Relaxed crystal structures

CaScCF (Pmmn), relaxed in r2SCAN:
{"group": "Pmmn", "origin": 2, "cell": {"a": 3.644, "b": 4.492, "c": 7.877}, "sites": [["Ca", "2a", 0.25, 0.25, 0.1485], ["Sc", "2a", 0.25, 0.25, 0.5542], ["C", "2b", 0.25, 0.75, 0.6173], ["F", "2b", 0.25, 0.75, 0.0505]]}

CaScCF (R-3m), relaxed in r2SCAN:
{"group": "R-3m", "cell": {"a": 3.814, "c": 29.138}, "sites": [["Ca", "6c", 0, 0, 0.388], ["Sc", "6c", 0, 0, 0.2003], ["C", "6c", 0, 0, 0.1165], ["F", "6c", 0, 0, 0.3052]]}

CaScCF (P4/nmm), relaxed in r2SCAN:
{"group": "P4/nmm", "origin": 2, "cell": {"a": 3.334, "c": 10.39}, "sites": [["Ca", "2c", 0.25, 0.25, 0.1522], ["C", "2c", 0.25, 0.25, 0.3745], ["Sc", "2c", 0.25, 0.25, 0.6002], ["F", "2c", 0.25, 0.25, 0.9077]]}

CaScCF (P4/mmm), relaxed in r2SCAN:
{"group": "P4/mmm", "cell": {"a": 3.334, "c": 4.995}, "sites": [["Sc", "1a", 0, 0, 0], ["C", "1c", 0.5, 0.5, 0], ["F", "1b", 0, 0, 0.5], ["Ca", "1d", 0.5, 0.5, 0.5]]}

CaScCF (R3m), relaxed in r2SCAN:
{"group": "R3m", "cell": {"a": 3.62, "c": 35.077}, "sites": [["F", "3a", 0, 0, 0], ["Sc", "3a", 0, 0, 0.4213], ["C", "3a", 0, 0, 0.7729], ["Sc", "3a", 0, 0, 0.1523], ["C", "3a", 0, 0, 0.517], ["Ca", "3a", 0, 0, 0.8872], ["F", "3a", 0, 0, 0.281], ["Ca", "3a", 0, 0, 0.6475]]}

CaScCF (R-3m), relaxed in r2SCAN:
{"group": "R-3m", "cell": {"a": 3.59, "c": 36.953}, "sites": [["Ca", "3a", 0, 0, 0], ["Ca", "3b", 0, 0, 0.5], ["C", "6c", 0, 0, 0.3817], ["Sc", "6c", 0, 0, 0.7348], ["F", "6c", 0, 0, 0.1415]]}

CaScCF (P4/nmm), relaxed in r2SCAN:
{"group": "P4/nmm", "origin": 2, "cell": {"a": 4.241, "c": 8.353}, "sites": [["Ca", "2c", 0.25, 0.25, 0.3719], ["Sc", "2a", 0.75, 0.25, 0], ["C", "2c", 0.25, 0.25, 0.0957], ["F", "2b", 0.75, 0.25, 0.5]]}

CaScCF (P21/m), relaxed in r2SCAN:
{"group": "P2_1/m", "cell": {"a": 6.259, "b": 3.599, "c": 6.255, "beta": 90.31}, "sites": [["Sc", "2e", 0.8869, 0.25, 0.1498], ["C", "2e", 0.2207, 0.25, 1.0221], ["Ca", "2e", 0.5646, 0.25, 0.7633], ["F", "2e", 0.6499, 0.25, 0.3993]]}

CaScCF (P42/mmc), relaxed in r2SCAN:
{"group": "P4_2/mmc", "cell": {"a": 7.258, "c": 4.609}, "sites": [["Ca", "4j", 0.2707, 0, 0], ["Sc", "4m", 0.2951, 0.5, 0], ["C", "4k", 0.2615, 0.5, 0.5], ["F", "4l", 0.2015, 0, 0.5]]}

CaScCF (I41/a), relaxed in r2SCAN:
{"group": "I4_1/a", "origin": 1, "cell": {"a": 9.603, "c": 10.406}, "sites": [["Sc", "16f", 0.1077, 0.1272, 0.0984], ["C", "16f", 0.8796, 0.1236, 0.1169], ["Ca", "16f", 0.8751, 0.1295, 0.3596], ["F", "16f", 0.1224, 0.1147, 0.4008]]}

CaScCF (P2/m), relaxed in r2SCAN:
{"group": "P2/m", "cell": {"a": 4.947, "b": 3.624, "c": 79.117, "beta": 90.29}, "sites": [["Ca", "1a", 0, 0, 0], ["Ca", "2n", 0.5028, 0.5, 0.0333], ["Ca", "2m", 0.0052, 0, 0.0667], ["Ca", "2n", 0.508, 0.5, 0.1], ["Ca", "2m", 0.0148, 0, 0.1333], ["Ca", "2n", 0.5038, 0.5, 0.1642], ["F", "2m", 0.3303, 0, 0.0195], ["F", "2n", 0.8301, 0.5, 0.0138], ["F", "2m", 0.676, 0, 0.0471], ["F", "2n", 0.1768, 0.5, 0.0529], ["F", "2m", 0.3345, 0, 0.0863], ["F", "2n", 0.8319, 0.5, 0.0803], ["F", "2m", 0.6876, 0, 0.1136], ["F", "2n", 0.17, 0.5, 0.119], ["F", "2m", 0.4178, 0, 0.1473], ["F", "2n", 0.9132, 0.5, 0.1503], ["C", "2m", 0.493, 0, 0.1886], ["Sc", "2m", -0.113, 0, 0.2011], ["Sc", "2n", 0.3962, 0.5, 0.2033], ["C", "2n", 0.0194, 0.5, 0.2178], ["C", "2n", 0.7409, 0.5, 0.2235], ["Sc", "2m", -0.103, 0, 0.238], ["Sc", "2n", 0.3972, 0.5, 0.2409], ["C", "2m", 0.2423, 0, 0.2556], ["C", "2m", 0.5273, 0, 0.2605], ["Sc", "2m", -0.1124, 0, 0.2762], ["Sc", "2n", 0.39, 0.5, 0.2775], ["C", "2n", 0.0318, 0.5, 0.2925], ["C", "2n", 0.7476, 0.5, 0.2975], ["Sc", "2m", -0.0803, 0, 0.3116], ["Sc", "2n", 0.4206, 0.5, 0.3173], ["C", "2m", 0.2481, 0, 0.3288], ["C", "2m", 0.5058, 0, 0.3376], ["Sc", "2m", -0.0753, 0, 0.3487], ["Sc", "2n", 0.4409, 0.5, 0.3581], ["C", "2n", 0.0048, 0.5, 0.3644], ["Ca", "2m", -0.0082, 0, 0.3871], ["Ca", "2n", 0.4922, 0.5, 0.4177], ["Ca", "2m", 0.9945, 0, 0.4451], ["Ca", "2n", 0.4975, 0.5, 0.4725], ["Ca", "1c", 0, 0, 0.5]]}

CaScCF (Pnma), relaxed in r2SCAN:
{"group": "Pnma", "cell": {"a": 11.962, "b": 3.611, "c": 5.871}, "sites": [["C", "4c", 0.1681, 0.25, 0.0202], ["Sc", "4c", 0.2955, 0.25, 0.3014], ["Ca", "4c", 0.9506, 0.25, 0.7666], ["F", "4c", 0.4461, 0.25, 0.1242]]}

CaScCF (C2/m), relaxed in r2SCAN:
{"group": "C2/m", "cell": {"a": 11.048, "b": 4.582, "c": 10.568, "beta": 115.11}, "sites": [["Sc", "4i", 0.8661, 0.5, 0.0304], ["C", "4i", 0.8685, 0, 0.0421], ["Sc", "4i", 0.0904, 0, 0.1476], ["C", "4i", 0.1146, 0.5, 0.1914], ["Ca", "4i", 0.8552, 0, 0.2824], ["F", "4i", 0.8988, 0.5, 0.3615], ["Ca", "4i", 0.1225, 0.5, 0.4196], ["F", "4i", 0.1323, 0, 0.4727]]}
